Relaxed surfaces of RhNbO4 (Cmmm)

Miller indices refer to the conventional cell with roughly a = 6.5 Å, b = 6.7 Å, c = 3.0 Å. A slab's termination, or an adsorbate's site, needn't be the most stable one. Unless it was free, the lattice is the bulk crystal's, which may come from another functional.

A (010) slab (5 Nb, 20 O and 5 Rh atoms), relaxed in r2SCAN with the first 16 atoms held:
30
Lattice="3.116 0 0 0 6.5106 0 0 0 30.4904" pbc="T T F"
Rh 0 0 11.951
O 1.558 1.286 11.951
Nb 1.558 3.255 11.951
O 1.558 5.225 11.951
O 0 3.255 13.217
O 0 0 13.979
Nb 1.558 0 15.245
O 1.558 1.969 15.245
Rh 0 3.255 15.245
O 1.558 4.541 15.245
O 0 0 16.511
O 0 3.255 17.274
Rh 0 0 18.54
O 1.558 1.286 18.54
Nb 1.558 3.255 18.54
O 1.558 5.225 18.54
O 0 0 7.466
Nb 1.558 0 8.593
O 1.558 1.995 8.607
O 1.558 4.515 8.607
Rh 0 3.255 8.694
O 0 0 9.971
O 0 3.255 10.651
O 0 3.255 19.839
O 0 0 20.519
Rh 0 3.255 21.796
Nb 1.558 0 21.897
O 1.558 1.995 21.884
O 1.558 4.515 21.884
O 0 0 23.025
